Relaxed structures from a DFT study of a vacancy on an outer site of N in free-standing monolayer WSi2N4

They can include metastable forms and reference structures, such as a clean host or a free molecule. Learned potentials proposed many of the starting structures, and made any amorphous part.

A slab (N143Si72W36, charge +2, net moment 1 μB), relaxed in r2SCAN+rVV10:
251
Lattice="17.354 0 0 -8.677 15.029 0 0 0 23" pbc="T T F"
N 1.446 0.835 8.021
N 4.341 0.835 8.025
N 7.231 0.836 8.037
N 10.123 0.836 8.041
N 13.015 0.836 8.038
N 15.906 0.835 8.026
N -0.001 3.342 8.026
N 2.893 3.342 8.025
N 5.785 3.341 8.036
N 8.677 3.34 8.042
N 11.569 3.34 8.042
N 14.461 3.34 8.036
N -1.447 5.845 8.038
N 1.446 5.847 8.031
N 4.339 5.845 8.038
N 7.231 5.845 8.042
N 10.123 5.845 8.043
N 13.015 5.845 8.042
N -2.893 8.349 8.041
N 5.785 8.349 8.041
N 8.677 8.349 8.042
N 11.569 8.349 8.042
N 0 8.35 8.038
N 2.892 8.35 8.038
N -4.339 10.854 8.037
N -1.446 10.854 8.037
N 1.446 10.854 8.038
N 4.338 10.854 8.038
N 7.231 10.854 8.037
N 10.123 10.854 8.036
N -5.784 13.358 8.025
N -2.89 13.358 8.031
N 0.001 13.359 8.038
N 2.892 13.359 8.038
N 5.782 13.358 8.031
N 8.676 13.358 8.026
Si -0.001 1.671 8.496
Si 2.894 1.671 8.496
Si 5.786 1.671 8.51
Si 8.677 1.671 8.518
Si 11.569 1.671 8.518
Si 14.461 1.671 8.511
Si -1.447 4.176 8.51
Si 1.446 4.177 8.501
Si 4.339 4.176 8.51
Si 7.231 4.175 8.518
Si 10.123 4.175 8.52
Si 13.015 4.175 8.518
Si -2.893 6.68 8.518
Si 0 6.681 8.513
Si 2.892 6.681 8.513
Si 5.785 6.68 8.518
Si 8.677 6.68 8.52
Si 11.569 6.68 8.52
Si -4.339 9.184 8.518
Si -1.446 9.185 8.516
Si 1.446 9.185 8.515
Si 4.338 9.185 8.516
Si 7.231 9.184 8.518
Si 10.123 9.184 8.518
Si -5.785 11.689 8.51
Si -2.892 11.689 8.512
Si 0 11.689 8.515
Si 2.892 11.689 8.515
Si 5.784 11.689 8.513
Si 8.677 11.689 8.51
Si -7.231 14.193 8.496
Si -4.337 14.193 8.501
Si -1.445 14.194 8.513
Si 1.446 14.194 8.516
Si 4.337 14.194 8.513
Si 7.229 14.193 8.501
N -0.003 1.672 10.24
N 2.895 1.672 10.24
N 1.446 4.177 10.245
N -7.231 14.191 10.24
N -4.336 14.193 10.245
N 7.229 14.193 10.245
N 5.784 1.672 10.255
N 8.676 1.671 10.26
N 11.57 1.671 10.261
N 14.463 1.672 10.255
N -1.447 4.173 10.255
N 4.34 4.173 10.255
N 7.229 4.174 10.262
N 10.123 4.175 10.263
N 13.017 4.174 10.262
N -2.893 6.678 10.26
N -0.001 6.679 10.255
N 2.893 6.679 10.255
N 5.785 6.678 10.26
N 8.677 6.68 10.263
N 11.569 6.68 10.263
N -4.34 9.185 10.26
N -1.447 9.184 10.258
N 1.446 9.184 10.257
N 4.339 9.184 10.258
N 7.232 9.185 10.26
N 10.123 9.186 10.261
N -5.787 11.69 10.254
N -2.893 11.689 10.255
N 0 11.69 10.257
N 2.893 11.69 10.257
N 5.785 11.69 10.255
N 8.679 11.69 10.255
N -1.446 14.195 10.255
N 1.446 14.195 10.258
N 4.339 14.195 10.256
W 2.895 -0.001 11.479
W 5.784 0.001 11.499
W 8.677 0 11.504
W 11.57 0 11.505
W 14.462 0.001 11.499
W 17.352 -0.001 11.479
W -1.446 2.505 11.5
W 1.446 2.508 11.479
W 4.339 2.505 11.5
W 7.23 2.504 11.507
W 10.123 2.505 11.508
W 13.016 2.504 11.508
W -2.891 5.01 11.508
W 0 5.009 11.499
W 2.892 5.009 11.499
W 5.783 5.01 11.508
W 8.676 5.01 11.509
W 11.57 5.01 11.509
W -4.339 7.515 11.508
W -1.446 7.514 11.504
W 1.446 7.514 11.502
W 4.338 7.514 11.504
W 7.231 7.515 11.508
W 10.123 7.515 11.509
W -5.784 10.021 11.507
W -2.893 10.02 11.504
W 0 10.02 11.503
W 2.892 10.02 11.503
W 5.785 10.02 11.504
W 8.677 10.021 11.507
W -7.231 12.525 11.5
W -4.339 12.525 11.499
W -1.447 12.525 11.502
W 1.446 12.525 11.503
W 4.339 12.525 11.503
W 7.231 12.525 11.499
N 0.029 1.654 12.737
N 2.864 1.654 12.737
N 1.446 4.167 12.742
N 0.001 6.677 12.75
N 2.891 6.677 12.75
N 1.446 9.184 12.75
N -2.895 11.692 12.749
N -0.001 11.69 12.75
N 2.893 11.69 12.75
N 5.787 11.692 12.75
N -7.231 14.228 12.737
N -4.345 14.198 12.742
N -1.449 14.195 12.75
N 4.341 14.195 12.75
N 7.237 14.198 12.743
N 5.777 1.668 12.754
N 8.675 1.669 12.754
N 11.571 1.669 12.755
N 14.469 1.668 12.754
N -1.44 4.169 12.754
N 4.332 4.169 12.754
N 7.228 4.173 12.756
N 10.123 4.174 12.756
N 13.018 4.173 12.756
N -2.89 6.679 12.754
N 5.782 6.679 12.754
N 8.676 6.68 12.756
N 11.57 6.68 12.756
N -4.338 9.187 12.754
N -1.446 9.185 12.751
N 4.338 9.185 12.751
N 7.23 9.187 12.754
N 10.123 9.188 12.756
N -5.786 11.697 12.753
N 8.679 11.697 12.753
N 1.446 14.194 12.751
Si -0.025 1.685 14.439
Si 2.914 1.681 14.439
Si -7.23 14.168 14.439
Si 5.789 1.674 14.492
Si 8.677 1.67 14.494
Si 11.568 1.67 14.494
Si 14.456 1.675 14.492
Si -1.453 4.177 14.492
Si 1.446 4.179 14.475
Si 4.344 4.176 14.492
Si 7.233 4.176 14.496
Si 10.123 4.175 14.496
Si 13.013 4.176 14.496
Si -2.893 6.68 14.494
Si 0 6.68 14.488
Si 2.892 6.68 14.488
Si 5.785 6.68 14.494
Si 8.677 6.679 14.496
Si 11.569 6.68 14.496
Si -4.338 9.184 14.494
Si -1.446 9.185 14.491
Si 1.446 9.185 14.489
Si 4.338 9.185 14.491
Si 7.23 9.184 14.494
Si 10.123 9.182 14.495
Si -5.786 11.683 14.491
Si -2.891 11.689 14.488
Si 0 11.689 14.489
Si 2.892 11.69 14.489
Si 5.783 11.69 14.488
Si 8.679 11.683 14.491
Si -4.334 14.192 14.475
Si -1.445 14.193 14.488
Si 1.446 14.194 14.491
Si 4.338 14.194 14.488
Si 7.227 14.193 14.475
N 4.319 0.832 14.973
N 7.225 0.834 14.975
N 10.123 0.834 14.974
N 13.021 0.834 14.975
N 15.926 0.834 14.975
N 0.011 3.325 14.973
N 2.88 3.324 14.973
N 5.781 3.338 14.979
N 8.676 3.338 14.976
N 11.57 3.339 14.977
N 14.464 3.338 14.979
N -1.443 5.84 14.974
N 1.446 5.838 14.968
N 4.335 5.84 14.974
N 7.229 5.844 14.976
N 10.123 5.845 14.976
N 13.017 5.844 14.976
N 0 8.348 14.97
N 2.892 8.348 14.97
N 5.783 8.35 14.974
N -2.892 8.35 14.974
N 8.676 8.351 14.976
N 11.57 8.351 14.976
N -4.34 10.86 14.974
N -1.448 10.856 14.97
N 1.446 10.855 14.969
N 4.34 10.856 14.97
N 7.233 10.86 14.974
N 10.124 10.858 14.978
N -5.792 13.376 14.973
N -2.898 13.362 14.968
N -0.002 13.36 14.97
N 2.894 13.36 14.97
N 5.79 13.363 14.969
N 8.685 13.378 14.973

A slab (N143Si72W36, charge +1), relaxed in r2SCAN+rVV10:
251
Lattice="17.354 0 0 -8.677 15.029 0 0 0 23" pbc="T T F"
N 1.446 0.835 8.016
N 4.341 0.835 8.02
N 7.232 0.836 8.029
N 10.123 0.836 8.031
N 13.014 0.836 8.029
N 15.905 0.835 8.02
N -0.001 3.342 8.02
N 2.893 3.342 8.02
N 5.786 3.341 8.029
N 8.677 3.341 8.033
N 11.569 3.341 8.033
N 14.46 3.341 8.029
N -1.447 5.846 8.029
N 1.446 5.848 8.024
N 4.339 5.846 8.029
N 7.232 5.845 8.033
N 10.123 5.845 8.033
N 13.015 5.845 8.033
N -2.893 8.349 8.031
N 5.785 8.349 8.031
N 8.677 8.349 8.033
N 11.569 8.349 8.032
N 0 8.35 8.028
N 2.893 8.35 8.028
N -4.338 10.853 8.029
N -1.446 10.854 8.028
N 1.446 10.854 8.028
N 4.338 10.854 8.028
N 7.23 10.853 8.029
N 10.123 10.853 8.028
N -5.783 13.357 8.02
N -2.89 13.358 8.024
N 0.001 13.359 8.028
N 2.891 13.359 8.028
N 5.782 13.358 8.024
N 8.675 13.357 8.02
Si -0.002 1.671 8.498
Si 2.894 1.671 8.498
Si 5.786 1.671 8.511
Si 8.678 1.671 8.517
Si 11.568 1.671 8.517
Si 14.46 1.671 8.511
Si -1.448 4.176 8.511
Si 1.446 4.178 8.503
Si 4.34 4.176 8.511
Si 7.232 4.176 8.518
Si 10.123 4.176 8.52
Si 13.014 4.176 8.518
Si -2.893 6.68 8.517
Si 0 6.682 8.513
Si 2.893 6.682 8.513
Si 5.786 6.68 8.517
Si 8.677 6.68 8.519
Si 11.569 6.68 8.519
Si -4.339 9.184 8.517
Si -1.446 9.185 8.515
Si 1.446 9.185 8.515
Si 4.338 9.185 8.516
Si 7.231 9.184 8.517
Si 10.123 9.183 8.518
Si -5.784 11.688 8.511
Si -2.891 11.688 8.513
Si 0 11.689 8.514
Si 2.892 11.689 8.515
Si 5.783 11.688 8.513
Si 8.676 11.688 8.511
Si -7.231 14.192 8.498
Si -4.336 14.193 8.502
Si -1.445 14.194 8.513
Si 1.446 14.194 8.516
Si 4.337 14.194 8.513
Si 7.228 14.193 8.502
N -0.003 1.672 10.237
N 2.896 1.672 10.237
N 1.446 4.178 10.242
N -7.231 14.19 10.237
N -4.336 14.193 10.241
N 7.228 14.193 10.241
N 5.784 1.672 10.251
N 8.676 1.671 10.255
N 11.57 1.671 10.256
N 14.462 1.672 10.251
N -1.448 4.174 10.251
N 4.34 4.174 10.251
N 7.23 4.174 10.257
N 10.123 4.175 10.258
N 13.016 4.174 10.257
N -2.893 6.679 10.255
N -0.001 6.68 10.251
N 2.893 6.68 10.251
N 5.785 6.679 10.256
N 8.677 6.68 10.258
N 11.569 6.68 10.257
N -4.34 9.184 10.255
N -1.447 9.184 10.253
N 1.446 9.184 10.252
N 4.339 9.184 10.253
N 7.232 9.184 10.255
N 10.123 9.186 10.257
N -5.787 11.689 10.25
N -2.893 11.689 10.251
N 0 11.69 10.252
N 2.892 11.69 10.252
N 5.785 11.689 10.251
N 8.679 11.689 10.25
N -1.446 14.195 10.251
N 1.446 14.195 10.253
N 4.338 14.195 10.251
W 2.895 -0.001 11.478
W 5.785 0 11.498
W 8.677 0 11.503
W 11.569 0 11.503
W 14.461 0.001 11.498
W -1.447 2.505 11.498
W 1.446 2.508 11.478
W 4.339 2.505 11.498
W 7.231 2.504 11.506
W 10.123 2.505 11.507
W 13.015 2.504 11.506
W -2.892 5.01 11.506
W -0.001 5.01 11.498
W 2.893 5.01 11.498
W 5.784 5.01 11.506
W 8.677 5.01 11.508
W 11.569 5.01 11.508
W -4.339 7.515 11.506
W -1.446 7.515 11.503
W 1.446 7.515 11.501
W 4.338 7.515 11.503
W 7.231 7.515 11.507
W 10.123 7.515 11.508
W -5.784 10.02 11.506
W -2.892 10.019 11.503
W 0 10.02 11.502
W 2.892 10.02 11.502
W 5.785 10.02 11.503
W 8.676 10.02 11.506
W -7.231 12.524 11.498
W -4.339 12.524 11.498
W -1.446 12.524 11.501
W 1.446 12.524 11.502
W 4.338 12.524 11.501
W 7.231 12.524 11.498
W 8.674 15.027 11.478
N 0.028 1.654 12.737
N 2.864 1.654 12.737
N 1.446 4.168 12.744
N -7.231 14.226 12.737
N -4.344 14.198 12.743
N 7.237 14.198 12.743
N 5.778 1.668 12.755
N 8.675 1.669 12.756
N 11.571 1.669 12.756
N 14.469 1.668 12.755
N -1.441 4.17 12.755
N 4.333 4.17 12.755
N 7.228 4.173 12.758
N 10.123 4.174 12.759
N 13.018 4.174 12.758
N -2.891 6.679 12.756
N 0.001 6.677 12.752
N 2.892 6.677 12.752
N 5.783 6.679 12.757
N 8.676 6.68 12.759
N 11.57 6.68 12.758
N -4.338 9.187 12.756
N -1.446 9.185 12.754
N 1.446 9.184 12.752
N 4.338 9.185 12.754
N 7.23 9.187 12.756
N 10.123 9.188 12.758
N -5.787 11.696 12.755
N -2.894 11.691 12.751
N -0.001 11.69 12.752
N 2.893 11.69 12.752
N 5.787 11.691 12.751
N 8.679 11.697 12.755
N -1.449 14.195 12.751
N 1.446 14.194 12.754
N 4.341 14.195 12.752
Si -0.025 1.684 14.436
Si 2.917 1.684 14.436
Si -7.231 14.166 14.436
Si 5.79 1.675 14.488
Si 8.678 1.67 14.492
Si 11.568 1.67 14.492
Si 14.456 1.675 14.488
Si -1.453 4.178 14.488
Si 1.446 4.18 14.473
Si 4.345 4.178 14.488
Si 7.234 4.177 14.493
Si 10.123 4.175 14.494
Si 13.012 4.177 14.493
Si -2.893 6.681 14.492
Si 0 6.681 14.486
Si 2.892 6.681 14.486
Si 5.785 6.681 14.492
Si 8.677 6.68 14.494
Si 11.569 6.68 14.494
Si -4.338 9.184 14.492
Si -1.446 9.185 14.489
Si 1.446 9.185 14.488
Si 4.338 9.185 14.489
Si 7.23 9.184 14.492
Si 10.123 9.181 14.493
Si -5.786 11.682 14.488
Si -2.891 11.689 14.486
Si 0 11.689 14.488
Si 2.892 11.689 14.488
Si 5.783 11.689 14.486
Si 8.678 11.682 14.488
Si -4.334 14.192 14.472
Si -1.445 14.193 14.486
Si 1.446 14.194 14.489
Si 4.337 14.194 14.486
Si 7.227 14.191 14.472
N 4.32 0.833 14.977
N 7.226 0.834 14.98
N 10.123 0.834 14.981
N 13.02 0.834 14.98
N 15.926 0.833 14.977
N 0.011 3.326 14.977
N 2.881 3.325 14.977
N 5.782 3.339 14.984
N 8.676 3.339 14.983
N 11.57 3.339 14.983
N 14.464 3.339 14.984
N -1.443 5.841 14.98
N 1.446 5.839 14.974
N 4.335 5.841 14.98
N 7.23 5.845 14.983
N 10.123 5.845 14.983
N 13.017 5.845 14.983
N 0 8.348 14.977
N 2.892 8.348 14.977
N -2.892 8.35 14.981
N 5.784 8.35 14.981
N 8.677 8.351 14.983
N 11.57 8.351 14.983
N -4.34 10.859 14.98
N -1.447 10.856 14.977
N 1.446 10.854 14.977
N 4.34 10.856 14.977
N 7.233 10.859 14.98
N 10.123 10.857 14.983
N -5.792 13.376 14.977
N -2.898 13.362 14.973
N -0.002 13.36 14.977
N 2.894 13.36 14.977
N 5.79 13.362 14.973
N 8.684 13.376 14.976

A slab (N143Si72W36, charge +1, net moment 2 μB), relaxed in r2SCAN+rVV10:
251
Lattice="17.354 0 0 -8.677 15.029 0 0 0 23" pbc="T T F"
N 1.447 0.837 8.019
N 4.342 0.836 8.02
N 7.233 0.835 8.022
N 10.124 0.835 8.023
N 13.015 0.835 8.023
N 15.906 0.836 8.02
N -0.001 3.343 8.021
N 2.894 3.343 8.02
N 5.788 3.343 8.023
N 8.679 3.343 8.024
N 11.57 3.343 8.026
N 14.461 3.342 8.026
N -1.448 5.847 8.03
N 1.446 5.847 8.026
N 4.341 5.848 8.027
N 7.234 5.85 8.028
N 10.125 5.85 8.029
N 13.015 5.849 8.031
N -0.001 8.35 8.031
N 2.893 8.35 8.029
N -2.894 8.352 8.034
N 5.787 8.353 8.031
N 8.679 8.355 8.033
N 11.569 8.355 8.035
N -4.34 10.857 8.035
N -1.447 10.854 8.03
N 1.445 10.853 8.028
N 4.338 10.854 8.029
N 7.232 10.857 8.033
N 10.124 10.859 8.035
N -5.784 13.361 8.026
N -2.891 13.359 8.025
N 0.001 13.358 8.025
N 2.891 13.358 8.025
N 5.782 13.359 8.023
N 8.676 13.361 8.025
Si -0.001 1.672 8.502
Si 2.895 1.672 8.501
Si 5.788 1.672 8.506
Si 8.679 1.672 8.507
Si 11.569 1.671 8.508
Si 14.46 1.671 8.508
Si -1.447 4.176 8.511
Si 1.447 4.176 8.506
Si 4.341 4.177 8.508
Si 7.233 4.179 8.509
Si 10.125 4.179 8.511
Si 13.016 4.178 8.513
Si -2.893 6.682 8.518
Si 0 6.68 8.515
Si 2.893 6.68 8.513
Si 5.787 6.683 8.514
Si 8.679 6.685 8.515
Si 11.57 6.684 8.517
Si -4.339 9.188 8.521
Si -1.447 9.185 8.517
Si 1.446 9.184 8.515
Si 4.339 9.185 8.515
Si 7.232 9.188 8.518
Si 10.124 9.19 8.521
Si -5.785 11.694 8.52
Si -2.892 11.691 8.516
Si 0 11.689 8.513
Si 2.892 11.688 8.513
Si 5.784 11.69 8.514
Si 8.677 11.693 8.519
Si -7.231 14.196 8.506
Si -4.336 14.195 8.508
Si -1.445 14.194 8.51
Si 1.446 14.194 8.509
Si 4.337 14.194 8.509
Si 7.228 14.195 8.507
N -0.003 1.672 10.239
N 2.898 1.674 10.239
N 5.79 1.673 10.244
N 8.68 1.673 10.245
N 11.568 1.672 10.246
N 14.458 1.672 10.246
N 1.447 4.173 10.245
N 4.342 4.176 10.247
N 7.234 4.181 10.248
N 10.126 4.182 10.249
N -7.231 14.197 10.244
N -4.333 14.195 10.246
N -1.444 14.194 10.248
N 1.445 14.193 10.248
N 4.335 14.193 10.248
N 7.223 14.192 10.244
N -1.447 4.173 10.251
N 13.017 4.18 10.251
N -2.892 6.681 10.257
N 0 6.676 10.253
N 2.893 6.677 10.252
N 5.786 6.682 10.252
N 8.68 6.688 10.254
N 11.571 6.688 10.256
N -4.34 9.19 10.26
N -1.447 9.183 10.255
N 1.445 9.181 10.253
N 4.338 9.183 10.253
N 7.233 9.189 10.257
N 10.125 9.194 10.26
N -5.788 11.698 10.26
N -2.893 11.69 10.254
N -0.001 11.687 10.252
N 2.89 11.687 10.251
N 5.783 11.689 10.252
N 8.68 11.697 10.258
W 2.897 0.006 11.484
W 5.789 0.003 11.494
W 8.678 0.002 11.495
W 11.567 0.001 11.495
W 14.456 0 11.494
W 17.348 0.002 11.48
W 1.448 2.502 11.486
W 4.345 2.507 11.491
W 7.237 2.51 11.491
W 10.124 2.51 11.492
W 13.012 2.508 11.494
W 15.906 2.503 11.495
W -2.89 5.009 11.503
W 0.002 5.003 11.499
W 2.893 5.005 11.497
W 5.787 5.012 11.497
W 8.68 5.016 11.497
W 11.571 5.016 11.499
W -4.337 7.519 11.506
W -1.444 7.512 11.503
W 1.446 7.51 11.5
W 4.338 7.512 11.5
W 7.232 7.519 11.502
W 10.125 7.523 11.505
W -5.784 10.03 11.51
W -2.891 10.021 11.504
W 0 10.017 11.501
W 2.891 10.016 11.5
W 5.783 10.02 11.501
W 8.677 10.028 11.507
W -7.232 12.539 11.51
W -4.338 12.53 11.502
W -1.445 12.525 11.499
W 1.445 12.523 11.498
W 4.335 12.523 11.498
W 7.228 12.527 11.5
N 0.007 1.654 12.73
N 2.893 1.663 12.731
N 5.797 1.675 12.738
N 8.682 1.674 12.739
N 11.565 1.673 12.74
N 14.452 1.671 12.741
N -1.441 4.163 12.75
N 1.449 4.159 12.741
N 4.341 4.17 12.744
N 7.236 4.179 12.742
N 10.125 4.18 12.743
N 13.015 4.176 12.746
N 0.002 6.67 12.748
N 2.892 6.671 12.747
N 5.785 6.679 12.748
N 8.679 6.685 12.749
N -1.444 9.182 12.75
N 1.446 9.179 12.747
N 4.336 9.181 12.748
N -2.891 11.692 12.748
N 0 11.688 12.746
N 2.89 11.687 12.746
N 5.78 11.689 12.746
N -7.235 14.243 12.743
N -4.337 14.203 12.743
N -1.444 14.197 12.744
N 1.445 14.195 12.743
N 4.333 14.194 12.743
N 7.225 14.198 12.742
N -2.888 6.677 12.752
N 11.571 6.685 12.751
N -4.337 9.191 12.754
N 7.23 9.188 12.75
N 10.123 9.195 12.755
N -5.788 11.709 12.758
N 8.676 11.703 12.755
Si -0.044 1.547 14.459
Si 2.959 1.606 14.464
Si 5.83 1.677 14.476
Si 8.69 1.673 14.477
Si 11.558 1.671 14.478
Si 14.42 1.669 14.479
Si -1.435 4.134 14.49
Si 1.45 4.119 14.48
Si 4.345 4.157 14.484
Si 7.241 4.182 14.481
Si 10.126 4.182 14.482
Si 13.013 4.178 14.484
Si -2.887 6.67 14.492
Si 0.004 6.653 14.487
Si 2.888 6.655 14.486
Si 5.785 6.676 14.487
Si 8.68 6.689 14.487
Si 11.571 6.688 14.49
Si -4.342 9.197 14.494
Si -1.446 9.175 14.488
Si 1.444 9.169 14.486
Si 4.333 9.173 14.486
Si 7.231 9.191 14.49
Si 10.124 9.201 14.494
Si -5.804 11.736 14.5
Si -2.895 11.69 14.487
Si -0.003 11.681 14.485
Si 2.887 11.679 14.485
Si 5.777 11.682 14.485
Si 8.68 11.716 14.497
Si -4.339 14.202 14.486
Si -1.444 14.191 14.483
Si 1.442 14.189 14.482
Si 4.326 14.188 14.482
Si 7.213 14.187 14.487
Si -7.273 14.364 14.481
N 4.42 0.832 14.978
N 7.259 0.833 14.965
N 10.123 0.831 14.966
N 12.987 0.829 14.966
N 15.826 0.818 14.981
N 0.015 3.251 14.962
N 2.903 3.294 14.965
N 5.802 3.342 14.966
N 8.684 3.343 14.965
N 11.567 3.341 14.966
N 14.452 3.333 14.97
N -1.44 5.814 14.972
N 1.446 5.801 14.965
N 4.34 5.829 14.969
N 7.236 5.849 14.97
N 13.015 5.846 14.974
N 10.125 5.851 14.971
N -2.894 8.346 14.974
N -0.001 8.329 14.97
N 2.888 8.329 14.97
N 5.784 8.347 14.972
N 8.679 8.358 14.975
N 11.568 8.359 14.977
N -1.449 10.847 14.97
N 1.442 10.841 14.97
N 4.332 10.843 14.97
N -4.352 10.876 14.973
N 7.231 10.863 14.972
N 10.12 10.873 14.981
N 2.884 13.35 14.968
N 5.768 13.349 14.967
N -5.821 13.427 14.972
N -2.892 13.358 14.967
N -0.001 13.352 14.968
N 8.676 13.39 14.978

A slab (N143Si72W36, net moment 1 μB), relaxed in r2SCAN+rVV10:
251
Lattice="17.354 0 0 -8.677 15.029 0 0 0 23" pbc="T T F"
N 1.448 0.836 8.012
N 4.342 0.836 8.012
N 7.234 0.836 8.016
N 10.126 0.835 8.017
N 13.017 0.835 8.019
N 15.908 0.835 8.015
N 0.001 3.342 8.016
N 2.895 3.343 8.012
N 5.789 3.343 8.014
N 8.682 3.342 8.017
N 11.573 3.341 8.021
N 14.464 3.34 8.022
N -1.446 5.844 8.026
N 1.447 5.846 8.019
N 4.341 5.848 8.016
N 7.235 5.849 8.017
N 10.127 5.848 8.021
N 13.018 5.846 8.025
N -2.893 8.35 8.028
N -0.002 8.349 8.023
N 2.892 8.35 8.019
N 5.786 8.352 8.018
N 8.68 8.353 8.021
N 11.571 8.352 8.026
N -4.339 10.855 8.026
N -1.448 10.854 8.023
N 1.444 10.853 8.02
N 4.337 10.854 8.018
N 7.231 10.856 8.02
N 10.124 10.857 8.023
N -5.783 13.36 8.016
N -2.891 13.359 8.019
N 0 13.359 8.019
N 2.891 13.358 8.018
N 5.782 13.358 8.015
N 8.677 13.36 8.015
Si 0.001 1.671 8.505
Si 2.895 1.672 8.503
Si 5.788 1.672 8.506
Si 8.68 1.671 8.509
Si 11.571 1.671 8.512
Si 14.463 1.67 8.513
Si -1.444 4.174 8.516
Si 1.448 4.176 8.508
Si 4.342 4.177 8.506
Si 7.235 4.178 8.508
Si 10.127 4.177 8.512
Si 13.019 4.176 8.517
Si -2.891 6.68 8.521
Si 0 6.679 8.516
Si 2.893 6.681 8.511
Si 5.787 6.682 8.51
Si 8.681 6.683 8.513
Si 11.572 6.682 8.518
Si -4.338 9.186 8.521
Si -1.447 9.184 8.518
Si 1.445 9.184 8.514
Si 4.338 9.185 8.512
Si 7.232 9.187 8.513
Si 10.125 9.188 8.517
Si -5.785 11.692 8.517
Si -2.893 11.69 8.516
Si -0.001 11.689 8.514
Si 2.891 11.689 8.512
Si 5.783 11.689 8.511
Si 8.677 11.691 8.514
Si -7.23 14.195 8.505
Si -4.337 14.196 8.508
Si -1.445 14.195 8.511
Si 1.446 14.194 8.511
Si 4.337 14.193 8.511
Si 7.229 14.193 8.506
N 0 1.67 10.238
N 2.899 1.674 10.236
N 5.79 1.674 10.24
N 8.681 1.672 10.243
N 11.571 1.671 10.246
N 14.463 1.67 10.247
N 1.449 4.174 10.243
N 4.344 4.178 10.241
N 7.238 4.18 10.242
N 10.13 4.179 10.246
N 2.893 6.679 10.246
N 5.788 6.683 10.243
N 8.684 6.685 10.246
N 1.444 9.182 10.248
N 4.337 9.183 10.246
N 7.233 9.187 10.247
N -0.003 11.689 10.248
N 2.889 11.687 10.246
N 5.781 11.687 10.245
N 8.678 11.692 10.248
N -7.231 14.195 10.238
N -4.337 14.197 10.243
N -1.447 14.195 10.245
N 1.444 14.194 10.246
N 4.335 14.192 10.245
N 7.222 14.189 10.24
N -1.443 4.17 10.252
N 13.022 4.176 10.252
N -2.89 6.678 10.255
N 0.001 6.676 10.251
N 11.576 6.684 10.252
N -4.339 9.188 10.256
N -1.447 9.184 10.252
N 10.127 9.19 10.252
N -5.788 11.696 10.252
N -2.895 11.692 10.251
W 2.894 0.006 11.486
W 5.785 0.005 11.494
W 8.676 0.002 11.495
W 11.567 0 11.496
W -1.442 2.499 11.5
W 1.452 2.503 11.486
W 4.346 2.51 11.489
W 7.237 2.51 11.491
W 10.127 2.508 11.495
W 13.017 2.505 11.499
W -2.885 5.007 11.507
W 0.004 5.004 11.501
W 2.896 5.008 11.494
W 5.791 5.013 11.491
W 8.684 5.014 11.495
W 11.575 5.013 11.501
W -4.334 7.517 11.507
W -1.444 7.513 11.503
W 1.447 7.511 11.499
W 4.339 7.513 11.496
W 7.235 7.517 11.495
W 10.128 7.52 11.501
W -5.784 10.028 11.507
W -2.893 10.023 11.503
W -0.001 10.019 11.5
W 2.89 10.017 11.498
W 5.783 10.018 11.496
W 8.677 10.022 11.499
W -7.234 12.533 11.501
W -4.341 12.532 11.501
W -1.448 12.527 11.499
W 1.443 12.524 11.497
W 4.334 12.522 11.496
W 7.227 12.523 11.496
W 5.78 15.027 11.496
W 8.672 15.027 11.478
N 0.02 1.645 12.737
N 2.895 1.671 12.737
N 5.794 1.678 12.741
N 8.681 1.674 12.744
N 11.568 1.671 12.746
N 14.46 1.666 12.749
N 1.453 4.163 12.745
N 4.349 4.178 12.742
N 7.239 4.18 12.742
N 10.128 4.178 12.747
N 2.894 6.674 12.747
N 5.789 6.681 12.744
N 8.682 6.683 12.747
N 1.445 9.181 12.749
N 4.336 9.181 12.747
N 7.231 9.184 12.747
N -0.004 11.69 12.749
N 2.888 11.687 12.748
N 5.779 11.686 12.746
N 8.673 11.691 12.75
N -7.242 14.227 12.739
N -4.344 14.206 12.745
N -1.449 14.198 12.747
N 1.442 14.195 12.747
N 4.332 14.192 12.746
N 7.225 14.191 12.745
N -1.434 4.159 12.757
N 13.02 4.173 12.753
N -2.886 6.677 12.757
N 0.003 6.673 12.75
N 11.574 6.683 12.754
N -4.338 9.192 12.757
N -1.446 9.185 12.752
N 10.124 9.191 12.753
N -5.792 11.709 12.758
N -2.896 11.695 12.75
Si 0.022 1.514 14.464
Si 2.942 1.69 14.472
Si 5.814 1.684 14.475
Si 8.685 1.673 14.478
Si 11.564 1.669 14.48
Si 14.443 1.662 14.485
Si -1.42 4.122 14.494
Si 1.455 4.136 14.481
Si 4.363 4.189 14.476
Si 7.246 4.184 14.476
Si 10.132 4.179 14.481
Si 13.023 4.172 14.488
Si -2.883 6.667 14.492
Si 0.002 6.66 14.485
Si 2.889 6.666 14.482
Si 5.791 6.684 14.478
Si 8.684 6.686 14.482
Si 11.576 6.684 14.488
Si -4.344 9.2 14.492
Si -1.451 9.181 14.487
Si 1.439 9.175 14.483
Si 4.33 9.176 14.482
Si 7.227 9.182 14.481
Si 10.125 9.194 14.488
Si -5.816 11.741 14.495
Si -2.907 11.7 14.485
Si -0.011 11.687 14.483
Si 2.88 11.682 14.482
Si 5.77 11.678 14.481
Si 8.663 11.683 14.486
Si -4.364 14.22 14.482
Si -1.458 14.197 14.482
Si 1.435 14.191 14.481
Si 4.321 14.187 14.481
Si 7.201 14.178 14.485
Si -7.349 14.304 14.466
N 7.245 0.839 14.973
N 10.121 0.833 14.974
N 12.998 0.827 14.974
N 15.86 0.811 14.988
N 4.384 0.852 14.979
N 0.037 3.237 14.971
N 8.687 3.344 14.971
N 11.573 3.339 14.975
N 14.464 3.327 14.982
N 2.928 3.361 14.978
N 5.805 3.351 14.97
N -1.435 5.809 14.979
N 1.445 5.817 14.972
N 10.129 5.849 14.976
N 13.02 5.842 14.982
N 4.348 5.852 14.973
N 7.239 5.852 14.972
N -2.896 8.347 14.981
N -0.006 8.336 14.976
N 2.885 8.338 14.975
N 5.782 8.349 14.974
N 8.678 8.355 14.976
N 11.569 8.356 14.982
N 1.434 10.847 14.975
N 4.325 10.844 14.974
N 7.217 10.846 14.974
N -4.363 10.882 14.979
N -1.46 10.855 14.976
N 10.114 10.865 14.982
N 5.757 13.344 14.973
N 8.636 13.337 14.988
N -5.852 13.444 14.971
N -2.914 13.371 14.972
N -0.013 13.358 14.974
N 2.877 13.352 14.974
